Relaxed structures: P4/nmm SnO(001) on F-43m InP(100)

5 cells of SnO(001) on 4 of InP(100), with [2-10] along [01-1]; the film is strained by −2.0% and −2.0% in the plane and +1.6% along its normal. The learned potential PET-MAD placed the film on the substrate, for up to three pairs of terminations. DFT then relaxed up to 6 Å on each side of the interface, with the rest of the substrate held and the rest of the film rigid, and the same atoms of each slab alone.

The interface (32 In, 50 O, 32 P and 50 Sn atoms), relaxed in r2SCAN+rVV10:
164
Lattice="0 8.3241 0 -8.3241 0 0 0 0 60.48" pbc="T T F"
In -0.001 0.005 7.064
In -4.163 4.167 7.064
P -4.161 1.784 7.269
P 0.001 2.387 7.271
P -8.323 5.946 7.269
P -4.161 6.549 7.271
In -6.242 2.08 8.824
In -2.084 2.08 8.825
In -6.247 6.242 8.825
In -2.08 6.242 8.824
P -6.236 4.16 10.313
P -2.088 4.161 10.312
P -6.25 8.323 10.312
P -2.074 8.322 10.313
In -4.162 0 11.776
In 0 0 11.776
In -4.162 4.162 11.776
In 0 4.162 11.776
P -4.162 2.081 13.248
P 0 2.081 13.248
P -4.162 6.243 13.248
P 0 6.243 13.248
In -6.243 2.081 14.719
In -2.081 2.081 14.719
In -6.243 6.243 14.719
In -2.081 6.243 14.719
P -6.243 0 16.191
P -2.081 0 16.191
P -6.243 4.162 16.191
P -2.081 4.162 16.191
In -4.162 0 17.662
In 0 0 17.662
In -4.162 4.162 17.662
In 0 4.162 17.662
P -4.162 2.081 19.134
P 0 2.081 19.134
P -4.162 6.243 19.134
P 0 6.243 19.134
In -6.243 2.081 20.605
In -2.081 2.081 20.605
In -6.243 6.243 20.605
In -2.081 6.243 20.605
P -6.243 0 22.077
P -2.081 0 22.077
P -6.243 4.162 22.077
P -2.081 4.162 22.077
In -4.162 0 23.548
In 0 0 23.548
In -4.162 4.162 23.548
In 0 4.162 23.548
P -4.13 2.072 25.037
P -0.012 2.089 25.022
P -0.048 6.231 25.01
P -4.158 6.251 25.007
In -6.271 6.293 26.434
In -6.238 2.136 26.48
In -2.11 6.18 26.537
In -2.056 2.013 26.567
P -6.676 0.053 27.971
P -5.855 4.259 27.986
P -2.29 4.091 28.113
P -1.887 8.22 28.123
In -8.22 4.258 28.5
In -4.305 8.238 28.455
Sn -1.843 1.428 31.345
Sn -3.595 4.735 31.337
Sn -0.18 6.293 31.273
Sn -6.944 2.986 31.426
Sn -5.083 7.965 31.479
O -6.816 7.11 32.426
O -0.954 7.995 32.378
O -6.013 1.291 32.524
O -1.863 5.559 32.453
O -3.445 0.55 32.612
O -2.755 3.105 32.554
O -5.296 3.836 32.551
O -7.752 4.675 32.573
O -0.23 2.179 32.687
O -4.341 6.367 32.721
Sn -7.695 0.444 33.672
Sn -4.361 2.22 33.723
Sn -1.093 3.906 33.734
Sn -6.074 5.493 33.741
Sn -2.592 7.184 33.71
Sn -1.878 1.342 36.228
Sn -6.872 3.007 36.228
Sn -3.543 4.672 36.228
Sn -0.213 6.337 36.228
Sn -5.207 8.001 36.228
O -3.542 0.508 37.402
O -6.04 1.342 37.404
O -0.213 2.173 37.402
O -2.711 3.007 37.404
O -5.207 3.837 37.402
O -7.705 4.672 37.404
O -1.878 5.502 37.402
O -4.375 6.337 37.404
O -6.872 7.167 37.402
O -1.046 8.001 37.404
Sn -7.703 0.508 38.58
Sn -4.373 2.173 38.58
Sn -1.044 3.837 38.58
Sn -6.038 5.502 38.58
Sn -2.708 7.167 38.58
Sn -1.878 1.342 41.077
Sn -6.872 3.007 41.077
Sn -3.543 4.672 41.077
Sn -0.213 6.337 41.077
Sn -5.207 8.001 41.077
O -3.542 0.508 42.251
O -6.04 1.342 42.253
O -0.213 2.173 42.251
O -2.711 3.007 42.253
O -5.207 3.837 42.251
O -7.705 4.672 42.253
O -1.878 5.502 42.251
O -4.375 6.337 42.253
O -6.872 7.167 42.251
O -1.046 8.001 42.253
Sn -7.703 0.508 43.429
Sn -4.373 2.173 43.429
Sn -1.044 3.837 43.429
Sn -6.038 5.502 43.429
Sn -2.708 7.167 43.429
Sn -1.878 1.342 45.925
Sn -6.872 3.007 45.925
Sn -3.543 4.672 45.925
Sn -0.213 6.337 45.925
Sn -5.207 8.001 45.925
O -3.542 0.508 47.1
O -6.04 1.342 47.101
O -0.213 2.173 47.1
O -2.711 3.007 47.101
O -5.207 3.837 47.1
O -7.705 4.672 47.101
O -1.878 5.502 47.1
O -4.375 6.337 47.101
O -6.872 7.167 47.1
O -1.046 8.001 47.101
Sn -7.703 0.508 48.277
Sn -4.373 2.173 48.277
Sn -1.044 3.837 48.277
Sn -6.038 5.502 48.277
Sn -2.708 7.167 48.277
Sn -1.878 1.347 50.878
Sn -6.872 3.012 50.878
Sn -3.542 4.677 50.878
Sn -0.213 6.342 50.878
Sn -5.207 8.007 50.878
O -3.543 0.515 52.053
O -6.041 1.347 52.055
O -0.214 2.179 52.053
O -2.711 3.012 52.055
O -5.208 3.844 52.053
O -7.705 4.677 52.055
O -1.879 5.509 52.053
O -4.376 6.342 52.055
O -6.873 7.174 52.053
O -1.046 8.007 52.055
Sn -7.703 0.514 53.242
Sn -4.374 2.179 53.242
Sn -1.044 3.844 53.242
Sn -6.039 5.508 53.242
Sn -2.709 7.173 53.242

The strained slab of P4/nmm SnO(001) alone (50 O and 50 Sn atoms), relaxed in r2SCAN+rVV10:
100
Lattice="0 8.3241 0 -8.3241 0 0 0 0 35.84" pbc="T T F"
Sn -1.897 1.321 6.968
Sn -6.891 2.985 6.968
Sn -3.562 4.65 6.968
Sn -0.232 6.315 6.968
Sn -5.226 7.98 6.968
O -3.562 0.488 8.15
O -6.059 1.321 8.149
O -0.232 2.153 8.149
O -2.73 2.985 8.149
O -5.227 3.818 8.149
O -7.724 4.65 8.149
O -1.897 5.483 8.15
O -4.394 6.315 8.149
O -6.891 7.147 8.149
O -1.065 7.98 8.149
Sn -7.724 0.488 9.326
Sn -4.394 2.153 9.326
Sn -1.065 3.817 9.326
Sn -6.059 5.482 9.326
Sn -2.729 7.147 9.326
Sn -1.896 1.317 11.896
Sn -6.891 2.982 11.896
Sn -3.561 4.646 11.896
Sn -0.231 6.311 11.896
Sn -5.226 7.976 11.896
O -3.561 0.482 13.07
O -6.058 1.317 13.072
O -0.231 2.147 13.07
O -2.729 2.982 13.072
O -5.225 3.812 13.07
O -7.723 4.646 13.072
O -1.896 5.477 13.07
O -4.394 6.311 13.072
O -6.89 7.142 13.07
O -1.064 7.976 13.072
Sn -7.721 0.482 14.248
Sn -4.391 2.147 14.248
Sn -1.062 3.812 14.248
Sn -6.056 5.477 14.248
Sn -2.727 7.142 14.248
Sn -1.896 1.317 16.744
Sn -6.891 2.982 16.744
Sn -3.561 4.646 16.744
Sn -0.231 6.311 16.744
Sn -5.226 7.976 16.744
O -3.561 0.482 17.919
O -6.058 1.317 17.921
O -0.231 2.147 17.919
O -2.729 2.982 17.921
O -5.225 3.812 17.919
O -7.723 4.646 17.921
O -1.896 5.477 17.919
O -4.394 6.311 17.921
O -6.89 7.142 17.919
O -1.064 7.976 17.921
Sn -7.721 0.482 19.097
Sn -4.391 2.147 19.097
Sn -1.062 3.812 19.097
Sn -6.056 5.477 19.097
Sn -2.727 7.142 19.097
Sn -1.896 1.317 21.593
Sn -6.891 2.982 21.593
Sn -3.561 4.646 21.593
Sn -0.231 6.311 21.593
Sn -5.226 7.976 21.593
O -3.561 0.482 22.768
O -6.058 1.317 22.769
O -0.231 2.147 22.768
O -2.729 2.982 22.769
O -5.225 3.812 22.768
O -7.723 4.646 22.769
O -1.896 5.477 22.768
O -4.394 6.311 22.769
O -6.89 7.142 22.768
O -1.064 7.976 22.769
Sn -7.721 0.482 23.945
Sn -4.391 2.147 23.945
Sn -1.062 3.812 23.945
Sn -6.056 5.477 23.945
Sn -2.727 7.142 23.945
Sn -1.896 1.322 26.546
Sn -6.89 2.987 26.546
Sn -3.561 4.652 26.546
Sn -0.231 6.316 26.546
Sn -5.225 7.981 26.546
O -3.562 0.489 27.721
O -6.059 1.322 27.723
O -0.232 2.154 27.721
O -2.729 2.987 27.723
O -5.226 3.819 27.721
O -7.724 4.652 27.723
O -1.897 5.484 27.721
O -4.394 6.317 27.723
O -6.891 7.149 27.721
O -1.065 7.981 27.723
Sn -7.722 0.489 28.91
Sn -4.392 2.154 28.91
Sn -1.062 3.818 28.91
Sn -6.057 5.483 28.91
Sn -2.727 7.148 28.91
